Relaxed structures from a DFT study of interstitial H near the interface of SiO2 on the polar faces of 4H-SiC

They can include metastable forms and reference structures, such as a clean host or a free molecule. Learned potentials proposed many of the starting structures, and made any amorphous part.

A periodic cell (C91H9O63Si120, charge -1), relaxed in r2SCAN:
283
Lattice="11.0972 0 0 -0.4268 11.089 0 -0.8096 0.6209 25.9901" pbc="T T T"
C 4.056 4.63 0.523
C 7.967 1.041 0.735
C 4.938 1.639 0.655
C 0.987 5.299 0.745
C 6.164 6.873 0.696
C 8.289 9.034 0.703
C 2.341 10.535 0.715
C 10.864 0.109 0.759
C 1.893 2.377 0.769
C 10.022 3.052 0.786
C 7.038 3.896 0.776
C 9.19 6.068 0.828
C 3.186 7.583 0.755
C 0.198 8.282 0.797
C 5.308 9.804 0.784
Si 3.63 2.904 1.244
Si 2.772 5.896 1.186
Si 6.601 2.178 1.343
Si 5.736 5.141 1.283
Si 7.853 7.325 1.347
Si 4.824 8.064 1.317
Si 1.953 8.76 1.3
Si 7.029 10.313 1.264
Si 4.041 11.029 1.344
Si 1.484 0.641 1.36
Si 0.618 3.581 1.386
Si 8.742 4.319 1.391
Si -0.21 6.586 1.434
Si 10.004 9.49 1.37
Si 9.643 1.361 1.488
C 6.6 2.15 3.235
C 3.623 2.892 3.175
C 5.732 5.112 3.194
C 2.75 5.815 3.17
C 7.882 7.319 3.236
C 4.899 8.071 3.237
C 1.9 8.811 3.238
C 7.039 10.309 3.192
C 4.038 11.03 3.234
C 1.478 0.659 3.251
C 9.607 1.383 3.326
C 0.623 3.603 3.269
C 8.74 4.353 3.267
C -0.214 6.57 3.293
C 10.007 9.519 3.257
Si 3.192 1.17 3.849
Si 5.313 3.388 3.837
Si 2.345 4.12 3.836
Si 7.44 5.595 3.848
Si 4.447 6.343 3.822
Si 1.511 7.072 3.847
Si 6.592 8.567 3.837
Si 6.172 0.423 3.85
Si 0.219 1.888 3.909
Si 8.303 2.629 3.884
Si 10.452 4.843 3.888
Si 9.589 7.801 3.882
Si 3.608 9.293 3.853
Si 0.63 10.017 3.875
Si 8.73 10.745 3.889
C 5.316 3.379 5.747
C 7.445 5.594 5.748
C 4.459 6.339 5.738
C 6.599 8.565 5.746
C 6.172 0.414 5.753
C 3.187 1.167 5.761
C 0.204 1.892 5.793
C 8.3 2.629 5.771
C 2.344 4.114 5.753
C 10.446 4.847 5.774
C 1.496 7.072 5.756
C 9.589 7.806 5.773
C 3.61 9.301 5.763
C 0.621 10.03 5.78
C 8.727 10.753 5.778
Si 1.483 0.665 6.4
Si 9.582 1.392 6.381
Si 6.587 2.135 6.372
Si 3.615 2.886 6.386
Si 0.642 3.623 6.382
Si 8.73 4.36 6.369
Si 5.731 5.11 6.359
Si 2.765 5.84 6.38
Si -0.211 6.577 6.369
Si 7.869 7.327 6.362
Si 4.888 8.065 6.366
Si 1.91 8.797 6.384
Si 10.014 9.531 6.395
Si 7.018 10.276 6.391
Si 4.038 11.02 6.384
C 7.864 7.331 8.244
C 1.48 0.671 8.297
C 9.578 1.392 8.261
C 6.583 2.127 8.263
C 3.616 2.884 8.293
C 0.643 3.627 8.266
C 8.731 4.357 8.254
C 5.728 5.111 8.25
C 2.76 5.841 8.287
C -0.213 6.581 8.253
C 4.888 8.064 8.271
C 1.907 8.798 8.284
C 10.011 9.535 8.287
C 7.015 10.281 8.291
C 4.036 11.021 8.29
Si 6.993 3.858 8.84
Si 9.163 6.114 8.83
Si 7.875 0.919 8.915
Si 4.884 1.651 8.939
Si 1.91 2.401 8.926
Si 10.039 3.107 8.853
Si 4.034 4.609 8.919
Si 1.053 5.347 8.912
Si 6.164 6.832 8.89
Si 3.189 7.566 8.916
Si 0.198 8.302 8.902
Si 8.296 9.046 8.904
Si 5.309 9.784 8.921
Si 2.332 10.523 8.915
Si -0.663 11.266 8.908
C 10.048 3.097 10.719
C 6.983 3.85 10.696
C 9.159 6.12 10.684
C 7.876 0.924 10.831
C 1.906 2.411 10.837
C 4.036 4.611 10.832
C 1.049 5.344 10.827
C 6.164 6.831 10.793
C 3.19 7.569 10.828
C 0.191 8.297 10.798
C 8.293 9.047 10.804
C 5.307 9.786 10.831
C 2.325 10.526 10.809
C -0.67 11.276 10.805
C 4.879 1.652 10.875
Si 8.729 4.356 11.111
Si 1.47 0.677 11.414
Si 5.769 5.094 11.396
Si -0.26 6.563 11.403
Si 7.879 7.301 11.394
Si 1.893 8.801 11.423
Si 10.011 9.544 11.401
Si 7.018 10.281 11.443
Si 9.584 1.427 11.456
Si 6.603 2.166 11.456
Si 3.599 2.903 11.504
Si 0.601 3.624 11.461
Si 2.761 5.846 11.459
Si 4.898 8.062 11.466
Si 4.019 10.999 11.481
C 8.734 4.341 12.837
C 1.472 0.68 13.274
C 5.81 5.083 13.282
C -0.29 6.536 13.309
C 7.895 7.274 13.295
C 1.872 8.799 13.301
C 10.011 9.561 13.275
C 7.016 10.282 13.335
C 9.579 1.456 13.44
C 6.615 2.179 13.395
C 0.56 3.629 13.419
C 2.778 5.861 13.37
C 4.912 8.058 13.414
C 4.014 10.982 13.406
C 3.578 2.923 13.472
Si 7.631 5.441 13.811
Si 8.351 2.881 13.894
Si 10.191 4.796 13.863
Si 4.548 6.302 13.931
Si 1.415 7.076 13.905
Si 9.591 7.818 13.857
Si 0.612 10.048 13.894
Si 8.724 10.781 13.936
Si 6.163 0.429 13.968
Si 3.159 1.15 13.968
Si 0.22 1.877 14
Si 5.342 3.415 13.973
Si 6.655 8.529 13.969
Si 3.549 9.22 14.038
Si 2.241 4.197 14.051
C 8.715 4.41 15.162
H 1.253 7.152 15.351
O 9.53 7.952 15.49
O 0.663 10.218 15.543
O 6.047 0.428 15.586
O 2.953 1.031 15.601
O 5.5 3.628 15.608
O 4.779 6.169 15.564
O 6.977 8.569 15.604
O 8.726 10.527 15.571
O 0.422 1.666 15.664
O 1.985 4.482 15.671
O 3.31 8.948 15.657
Si 8.475 9.015 16.134
Si 1.525 0.553 16.227
H 8.695 4.451 16.248
Si 5.174 4.92 16.53
Si 6.205 0.75 17.145
H 10.383 1.747 17.105
Si 2.384 5.136 17.108
O 2.42 6.753 17.106
Si 3.057 8.25 17.115
O 7.432 1.787 17.309
O 3.868 4.578 17.421
O 4.867 1.465 17.734
O 6.264 5.289 17.659
O 8.734 8.965 17.701
O 1.645 0.43 17.827
O 4.522 8.177 17.78
O 6.059 10.409 17.87
O 9.991 1.524 17.962
O 2.074 9.115 18.07
O 1.485 4.583 18.334
Si 8.583 2.158 18.384
O 8.708 3.78 18.506
Si 5.554 9.066 18.631
O 8.932 6.483 18.69
Si 8.362 7.985 18.926
Si 1.462 10.34 18.942
O 6.75 8.055 19.028
Si 4.54 2.219 19.137
O 2.977 2.601 19.27
Si 5.871 5.043 19.256
O 5.474 3.488 19.405
Si 8.691 5.078 19.48
O 0.034 10.036 19.623
Si 1.867 3.7 19.658
H 4.821 5.938 19.731
O 8.12 1.472 19.775
O 4.821 9.547 19.972
O 7.217 5.231 20.135
O 0.508 2.993 20.186
O 2.491 10.693 20.163
O 4.964 1.163 20.274
O 9.003 8.603 20.254
O 9.792 4.868 20.634
Si 4.049 10.771 20.67
Si 10.053 9.707 20.785
O 2.423 4.636 20.885
Si 8.636 1.183 21.277
Si -0.53 3.6 21.293
O 9.215 10.998 21.28
O 9.501 2.482 21.719
O 0.982 6.652 21.703
O -0.273 9.018 22.017
H 2.799 8.712 22.127
O 7.329 0.974 22.219
Si 1.627 5.238 22.178
O 4.551 10.684 22.206
O 0.397 4.194 22.497
Si 0.175 7.64 22.714
Si 5.616 11.549 23.092
O 9.966 6.815 23.223
O 2.503 5.523 23.502
Si 2.644 8.807 23.585
O 5.171 1.572 23.837
O 1.223 8.037 23.891
O 8.861 4.464 24.097
O 2.448 10.322 24.067
O 4.135 3.75 24.237
O 4.061 8.385 24.22
O 9.774 2.036 24.316
O 5.002 6.073 24.301
O 6.721 8.254 24.289
O 8.718 10.389 24.323
O 6.176 10.67 24.307
O 0.007 11.242 24.315
O 2.566 1.693 24.416
Si 9.608 5.884 24.493
Si 3.642 5.213 24.635
Si 4.052 2.252 24.768
Si 5.321 7.577 24.825
Si 7.332 9.683 24.843
Si 1.518 11.346 24.863
Si 9.648 11.629 24.888
Si 8.81 3.128 25.049
O 7.449 2.151 25.32
O -0.066 5.7 25.287
O 8.546 6.746 25.367
H 1.01 3.02 25.665
H 6.259 4.505 25.671
H -0.62 8.848 25.691
H 4.437 10.414 25.683

A periodic cell (C91H9O63Si120, charge +1), relaxed in r2SCAN:
283
Lattice="11.0972 0 0 -0.4268 11.089 0 -0.8096 0.6209 25.9901" pbc="T T T"
C 4.057 4.642 0.501
C 4.932 1.643 0.637
C 3.182 7.636 0.603
C 7.957 1.05 0.722
C 1.883 2.391 0.75
C 0.969 5.312 0.719
C 6.154 6.879 0.684
C 8.278 9.037 0.696
C 2.318 10.57 0.742
C 10.85 0.121 0.753
C 10.008 3.061 0.772
C 7.03 3.903 0.763
C 9.181 6.078 0.804
C 0.184 8.297 0.789
C 5.304 9.828 0.779
Si 3.62 2.907 1.235
Si 2.75 5.861 1.165
Si 6.597 2.188 1.342
Si 5.736 5.14 1.289
Si 4.879 8.098 1.334
Si 1.895 8.827 1.331
Si 7.033 10.332 1.274
Si 1.458 0.672 1.375
Si 0.603 3.588 1.377
Si 8.735 4.329 1.384
Si -0.227 6.594 1.43
Si 7.854 7.329 1.35
Si 9.988 9.509 1.375
Si 4.032 11.052 1.36
Si 9.63 1.375 1.486
C 2.75 5.852 3.115
C 6.593 2.159 3.225
C 3.619 2.905 3.156
C 5.728 5.12 3.185
C 7.873 7.326 3.227
C 4.877 8.079 3.21
C 1.906 8.811 3.218
C 7.034 10.319 3.186
C 4.033 11.044 3.234
C 1.468 0.674 3.251
C 9.599 1.395 3.318
C 0.616 3.616 3.252
C 8.734 4.364 3.254
C -0.224 6.579 3.28
C 10 9.528 3.251
Si 5.309 3.394 3.839
Si 2.338 4.133 3.817
Si 4.447 6.347 3.821
Si 1.495 7.079 3.847
Si 6.591 8.577 3.837
Si 6.17 0.437 3.858
Si 3.183 1.185 3.855
Si 0.208 1.902 3.915
Si 8.297 2.64 3.886
Si 10.443 4.851 3.888
Si 7.437 5.6 3.852
Si 9.581 7.81 3.886
Si 3.605 9.314 3.862
Si 0.619 10.032 3.876
Si 8.727 10.758 3.896
C 6.169 0.422 5.749
C 5.312 3.385 5.738
C 2.342 4.13 5.727
C 7.441 5.6 5.742
C 4.453 6.347 5.723
C 1.493 7.078 5.741
C 6.589 8.57 5.733
C 3.183 1.177 5.755
C 0.2 1.901 5.788
C 8.296 2.636 5.765
C 10.442 4.854 5.765
C 9.583 7.812 5.766
C 3.607 9.308 5.755
C 0.621 10.033 5.769
C 8.724 10.759 5.774
Si 1.48 0.673 6.403
Si 9.578 1.4 6.387
Si 6.585 2.142 6.378
Si 3.612 2.897 6.386
Si 0.639 3.633 6.381
Si 8.727 4.365 6.374
Si 5.729 5.115 6.362
Si 2.761 5.848 6.382
Si -0.217 6.583 6.372
Si 7.864 7.332 6.365
Si 4.883 8.071 6.372
Si 1.907 8.802 6.39
Si 10.01 9.536 6.4
Si 7.015 10.282 6.396
Si 4.036 11.03 6.391
C 5.726 5.115 8.245
C -0.213 6.586 8.248
C 7.862 7.336 8.241
C 1.478 0.673 8.292
C 9.576 1.395 8.259
C 6.581 2.131 8.261
C 3.613 2.889 8.285
C 0.644 3.632 8.259
C 8.73 4.361 8.251
C 2.759 5.845 8.28
C 4.886 8.067 8.267
C 1.906 8.8 8.28
C 10.011 9.539 8.283
C 7.014 10.283 8.288
C 4.034 11.024 8.287
Si 6.992 3.861 8.844
Si 9.162 6.117 8.833
Si 7.873 0.921 8.92
Si 4.882 1.655 8.942
Si 1.909 2.405 8.927
Si 10.038 3.11 8.855
Si 4.033 4.612 8.922
Si 1.052 5.35 8.915
Si 6.164 6.834 8.895
Si 3.188 7.569 8.921
Si 0.197 8.304 8.907
Si 8.296 9.05 8.909
Si 5.308 9.787 8.927
Si 2.331 10.526 8.92
Si -0.665 11.27 8.913
C 10.05 3.097 10.718
C 6.983 3.849 10.697
C 9.161 6.121 10.684
C 7.877 0.923 10.833
C 1.907 2.411 10.835
C 4.037 4.611 10.831
C 1.051 5.345 10.826
C 6.165 6.83 10.794
C 3.192 7.568 10.829
C 0.192 8.297 10.799
C 8.294 9.047 10.807
C 5.309 9.784 10.834
C 2.326 10.525 10.81
C -0.669 11.276 10.806
C 4.88 1.651 10.873
Si 8.731 4.356 11.114
Si 1.472 0.677 11.418
Si 5.77 5.093 11.402
Si -0.258 6.563 11.408
Si 7.881 7.301 11.401
Si 1.896 8.8 11.429
Si 10.012 9.545 11.408
Si 9.586 1.427 11.46
Si 6.605 2.163 11.461
Si 3.6 2.901 11.505
Si 0.603 3.624 11.463
Si 2.764 5.844 11.466
Si 4.901 8.059 11.474
Si 7.018 10.281 11.453
Si 4.02 10.998 11.487
C 8.737 4.338 12.84
C 1.476 0.677 13.279
C 5.814 5.077 13.288
C -0.286 6.534 13.313
C 7.9 7.271 13.301
C 1.877 8.794 13.307
C 10.014 9.559 13.28
C 7.017 10.279 13.348
C 9.582 1.452 13.442
C 6.618 2.171 13.4
C 0.564 3.626 13.421
C 2.782 5.856 13.377
C 4.918 8.049 13.423
C 4.017 10.976 13.413
C 3.583 2.918 13.469
Si 7.635 5.437 13.815
Si 8.354 2.878 13.897
Si 10.194 4.793 13.866
Si 4.553 6.292 13.944
Si 1.419 7.07 13.912
Si 9.595 7.815 13.864
Si 0.617 10.044 13.897
Si 8.728 10.779 13.945
Si 6.162 0.424 13.983
Si 3.164 1.147 13.971
Si 0.223 1.875 14
Si 5.346 3.406 13.974
Si 6.661 8.524 13.98
Si 3.556 9.21 14.043
Si 2.248 4.189 14.052
C 8.719 4.406 15.165
H 1.26 7.143 15.361
O 9.539 7.95 15.499
O 0.677 10.213 15.547
O 6.018 0.426 15.608
O 2.964 1.035 15.61
O 5.502 3.601 15.614
O 4.788 6.146 15.582
O 6.985 8.564 15.62
O 8.731 10.524 15.583
O 0.426 1.662 15.668
O 2.006 4.455 15.677
O 3.334 8.923 15.668
Si 8.486 9.011 16.144
Si 1.533 0.551 16.22
H 8.701 4.45 16.251
Si 5.184 4.889 16.539
H 10.396 1.724 17.082
Si 2.406 5.098 17.115
O 2.446 6.715 17.121
Si 3.064 8.216 17.112
Si 6.217 0.72 17.164
O 7.424 1.779 17.315
O 3.887 4.537 17.445
O 6.276 5.242 17.678
O 8.749 8.96 17.718
O 4.508 8.175 17.837
O 1.224 11.505 17.829
O 4.893 1.366 17.871
O 10.002 1.509 17.942
O 6.1 10.375 17.88
O 2.051 9.072 18.052
O 1.509 4.538 18.344
Si 8.599 2.146 18.363
O 8.727 3.763 18.512
Si 5.596 9.035 18.633
O 8.961 6.469 18.688
Si 8.397 7.968 18.936
Si 1.438 10.297 18.901
O 6.78 8.028 19.053
Si 4.57 2.192 19.228
O 3.01 2.572 19.348
Si 5.896 5.007 19.273
O 5.525 3.441 19.472
Si 8.713 5.067 19.474
O 0.04 10.013 19.637
Si 1.888 3.682 19.677
O 8.145 1.444 19.759
H 4.834 5.886 19.753
O 4.907 9.548 20.02
O 7.246 5.219 20.143
O 2.491 10.611 20.145
O 0.536 2.968 20.219
O 9.04 8.564 20.285
O 4.936 1.149 20.447
O 9.819 4.862 20.628
Si 4.024 10.728 20.604
Si 10.079 9.677 20.81
O 2.431 4.643 20.897
Si 8.688 1.169 21.242
Si -0.513 3.599 21.294
O 9.236 10.972 21.302
O 9.515 2.474 21.72
O 1.054 6.701 21.75
O -0.218 9.038 22.065
O 7.341 0.941 22.173
Si 1.639 5.246 22.183
O 4.509 10.582 22.276
O 0.396 4.221 22.504
Si 0.2 7.646 22.749
H 4.256 9.805 22.827
Si 5.707 11.616 23.129
O 9.967 6.819 23.2
O 2.505 5.507 23.525
O 5.16 1.58 23.771
O 1.172 7.939 24.021
O 8.828 4.479 24.088
O 4.143 3.729 24.221
O 3.981 8.325 24.201
O 9.757 2.049 24.307
O 5.023 6.053 24.286
O 6.676 8.276 24.254
O 2.387 10.155 24.297
O 8.695 10.408 24.313
O 6.153 10.66 24.307
O -0.006 11.254 24.317
O 2.608 1.616 24.353
Si 9.584 5.896 24.467
Si 3.661 5.19 24.616
Si 4.053 2.239 24.757
Si 5.32 7.552 24.814
Si 2.449 8.596 24.758
Si 7.335 9.676 24.847
Si 1.488 11.349 24.898
Si 9.632 11.648 24.885
Si 8.793 3.142 25.038
O 7.43 2.152 25.299
O -0.098 5.69 25.276
O 8.535 6.781 25.342
H 0.991 3.027 25.645
H 6.254 4.511 25.658
H -0.65 8.87 25.684
H 4.455 10.461 25.679

A periodic cell (C91H9O63Si120, net moment 1 μB), relaxed in r2SCAN:
283
Lattice="11.0972 0 0 -0.4268 11.089 0 -0.8096 0.6209 25.9901" pbc="T T T"
C 4.058 4.628 0.512
C 4.937 1.635 0.644
C 10.858 0.108 0.749
C 7.963 1.043 0.727
C 0.972 5.293 0.735
C 6.171 6.864 0.707
C 8.282 9.03 0.696
C 2.338 10.538 0.696
C 1.888 2.378 0.757
C 10.014 3.05 0.778
C 7.034 3.894 0.769
C 9.188 6.066 0.819
C 0.186 8.282 0.787
C 5.309 9.808 0.778
C 3.181 7.575 0.904
Si 3.628 2.891 1.237
Si 2.751 5.814 1.208
Si 6.599 2.176 1.342
Si 5.739 5.132 1.292
Si 4.899 8.082 1.349
Si 1.895 8.816 1.325
Si 7.035 10.32 1.263
Si 4.04 11.033 1.341
Si 1.473 0.647 1.351
Si 0.605 3.57 1.382
Si 8.738 4.317 1.388
Si -0.218 6.583 1.435
Si 7.863 7.323 1.353
Si 9.99 9.496 1.366
Si 9.637 1.361 1.484
C 1.476 0.659 3.24
C 6.597 2.149 3.23
C 3.622 2.892 3.164
C 5.731 5.109 3.193
C 2.75 5.822 3.161
C 7.882 7.319 3.236
C 4.894 8.071 3.239
C 1.902 8.809 3.233
C 7.037 10.31 3.186
C 4.035 11.03 3.227
C 9.605 1.383 3.32
C 0.62 3.603 3.261
C 8.738 4.353 3.26
C -0.217 6.569 3.288
C 10.004 9.518 3.251
Si 3.189 1.171 3.849
Si 5.312 3.384 3.84
Si 2.34 4.111 3.836
Si 4.453 6.337 3.831
Si 6.601 8.571 3.845
Si 6.172 0.425 3.852
Si 0.215 1.887 3.909
Si 8.301 2.629 3.885
Si 10.448 4.84 3.89
Si 7.441 5.593 3.853
Si 1.5 7.071 3.853
Si 9.587 7.803 3.887
Si 3.609 9.303 3.861
Si 0.62 10.025 3.877
Si 8.729 10.748 3.891
C 6.17 0.414 5.748
C 5.315 3.378 5.743
C 2.343 4.117 5.743
C 7.444 5.594 5.745
C 4.457 6.34 5.734
C 1.495 7.072 5.75
C 6.596 8.565 5.742
C 3.185 1.168 5.755
C 0.203 1.892 5.787
C 8.299 2.629 5.767
C 10.445 4.847 5.769
C 9.588 7.806 5.77
C 3.609 9.302 5.759
C 0.622 10.029 5.773
C 8.726 10.753 5.774
Si 1.483 0.666 6.402
Si 9.581 1.393 6.383
Si 6.587 2.135 6.375
Si 3.615 2.887 6.388
Si 0.64 3.623 6.383
Si 8.729 4.359 6.372
Si 5.732 5.108 6.363
Si 2.764 5.841 6.384
Si -0.214 6.577 6.373
Si 7.868 7.325 6.366
Si 4.887 8.066 6.372
Si 1.909 8.797 6.389
Si 10.012 9.531 6.398
Si 7.018 10.277 6.395
Si 4.038 11.023 6.388
C 5.728 5.111 8.247
C -0.212 6.582 8.25
C 7.863 7.332 8.242
C 1.48 0.671 8.292
C 9.578 1.392 8.258
C 6.582 2.127 8.26
C 3.615 2.885 8.288
C 0.643 3.627 8.261
C 8.731 4.357 8.251
C 2.759 5.841 8.283
C 4.887 8.064 8.268
C 1.907 8.798 8.281
C 10.011 9.536 8.283
C 7.015 10.281 8.288
C 4.035 11.021 8.287
Si 6.993 3.858 8.842
Si 9.163 6.114 8.832
Si 7.875 0.919 8.918
Si 4.884 1.652 8.941
Si 1.91 2.401 8.927
Si 10.039 3.107 8.855
Si 4.034 4.609 8.921
Si 1.053 5.346 8.914
Si 6.164 6.832 8.892
Si 3.188 7.567 8.919
Si 0.198 8.302 8.904
Si 8.297 9.047 8.906
Si 5.309 9.785 8.923
Si 2.332 10.524 8.917
Si -0.664 11.267 8.91
C 10.049 3.097 10.717
C 6.983 3.85 10.694
C 9.16 6.121 10.682
C 7.877 0.925 10.829
C 1.906 2.411 10.834
C 4.037 4.611 10.829
C 1.05 5.345 10.825
C 6.164 6.831 10.791
C 3.191 7.569 10.826
C 0.192 8.297 10.796
C 8.294 9.047 10.802
C 5.308 9.786 10.829
C 2.325 10.526 10.806
C -0.669 11.276 10.803
C 4.879 1.652 10.871
Si 8.73 4.356 11.112
Si 1.47 0.677 11.416
Si 5.769 5.094 11.398
Si -0.259 6.563 11.405
Si 7.88 7.301 11.396
Si 1.894 8.801 11.425
Si 10.012 9.545 11.403
Si 7.018 10.281 11.445
Si 9.585 1.428 11.458
Si 6.604 2.166 11.457
Si 3.6 2.903 11.505
Si 0.602 3.624 11.463
Si 2.762 5.846 11.461
Si 4.899 8.062 11.469
Si 4.02 11 11.482
C 8.735 4.341 12.837
C 1.473 0.68 13.274
C 5.812 5.083 13.28
C -0.289 6.537 13.308
C 7.897 7.274 13.294
C 1.874 8.799 13.3
C 10.013 9.562 13.274
C 7.017 10.282 13.335
C 9.581 1.456 13.438
C 6.616 2.179 13.392
C 0.562 3.629 13.418
C 2.779 5.861 13.369
C 4.915 8.057 13.414
C 4.015 10.982 13.404
C 3.58 2.923 13.468
Si 7.633 5.441 13.811
Si 8.352 2.882 13.894
Si 10.192 4.796 13.863
Si 4.549 6.301 13.932
Si 1.417 7.076 13.906
Si 9.592 7.818 13.858
Si 0.614 10.048 13.896
Si 8.726 10.782 13.937
Si 6.164 0.429 13.969
Si 3.161 1.15 13.967
Si 0.222 1.877 14.001
Si 5.344 3.415 13.972
Si 6.657 8.53 13.971
Si 3.551 9.219 14.038
Si 2.243 4.197 14.052
C 8.716 4.41 15.162
H 1.255 7.15 15.352
O 9.533 7.953 15.49
O 0.668 10.218 15.544
O 6.042 0.431 15.585
O 2.958 1.033 15.6
O 5.502 3.626 15.607
O 4.782 6.167 15.564
O 6.981 8.571 15.606
O 8.729 10.529 15.571
O 0.426 1.666 15.664
O 1.989 4.481 15.67
O 3.316 8.947 15.656
Si 8.48 9.017 16.136
Si 1.531 0.553 16.227
H 8.697 4.452 16.248
Si 5.177 4.917 16.53
Si 6.21 0.749 17.144
H 10.39 1.74 17.105
Si 2.39 5.134 17.108
O 2.427 6.751 17.106
Si 3.065 8.248 17.114
O 7.436 1.789 17.303
O 3.872 4.574 17.423
O 4.875 1.456 17.75
O 6.269 5.287 17.659
O 8.745 8.969 17.703
O 1.654 0.431 17.829
O 4.53 8.175 17.78
O 6.073 10.407 17.864
O 9.996 1.52 17.962
O 2.083 9.113 18.071
O 1.491 4.58 18.335
Si 8.587 2.157 18.377
O 8.715 3.778 18.506
Si 5.568 9.063 18.624
O 8.943 6.482 18.686
Si 8.375 7.985 18.925
Si 1.472 10.338 18.939
O 6.763 8.056 19.03
Si 4.55 2.22 19.147
O 2.986 2.601 19.284
Si 5.877 5.044 19.255
O 5.483 3.489 19.413
Si 8.697 5.079 19.474
O 0.047 10.038 19.629
Si 1.871 3.698 19.657
H 4.828 5.939 19.732
O 8.121 1.468 19.768
O 4.839 9.55 19.968
O 7.225 5.235 20.133
O 0.515 2.989 20.192
O 2.5 10.682 20.168
O 4.968 1.169 20.295
O 9.022 8.594 20.259
O 9.797 4.87 20.632
Si 4.06 10.768 20.661
Si 10.061 9.709 20.783
O 2.418 4.641 20.888
Si 8.641 1.18 21.266
Si -0.532 3.599 21.285
O 9.219 10.996 21.284
O 9.501 2.481 21.718
O 0.99 6.667 21.723
O -0.259 9.034 22.029
H 2.875 8.656 22.132
O 7.335 0.967 22.216
Si 1.617 5.237 22.174
O 4.554 10.66 22.208
O 0.386 4.201 22.499
Si 0.172 7.651 22.722
Si 5.617 11.547 23.075
O 9.962 6.831 23.229
O 2.492 5.518 23.508
Si 2.642 8.812 23.567
O 5.162 1.568 23.817
O 1.226 8.051 23.913
O 2.436 10.328 24.043
O 8.846 4.472 24.097
O 4.154 3.752 24.236
O 9.762 2.039 24.31
O 4.994 6.085 24.285
O 6.674 8.27 24.279
O 8.709 10.384 24.319
O 6.165 10.685 24.313
O -0.004 11.246 24.305
O 2.562 1.705 24.407
O 3.952 8.357 24.394
Si 9.594 5.89 24.484
Si 3.644 5.209 24.615
Si 4.056 2.251 24.752
Si 5.305 7.574 24.841
Si 7.317 9.69 24.834
Si 1.509 11.36 24.837
Si 9.635 11.631 24.875
Si 8.798 3.13 25.04
O 7.438 2.154 25.315
O -0.078 5.706 25.284
O 8.535 6.76 25.359
H 1.003 3.022 25.653
H 6.252 4.503 25.664
H -0.634 8.854 25.682
H 4.447 10.416 25.677
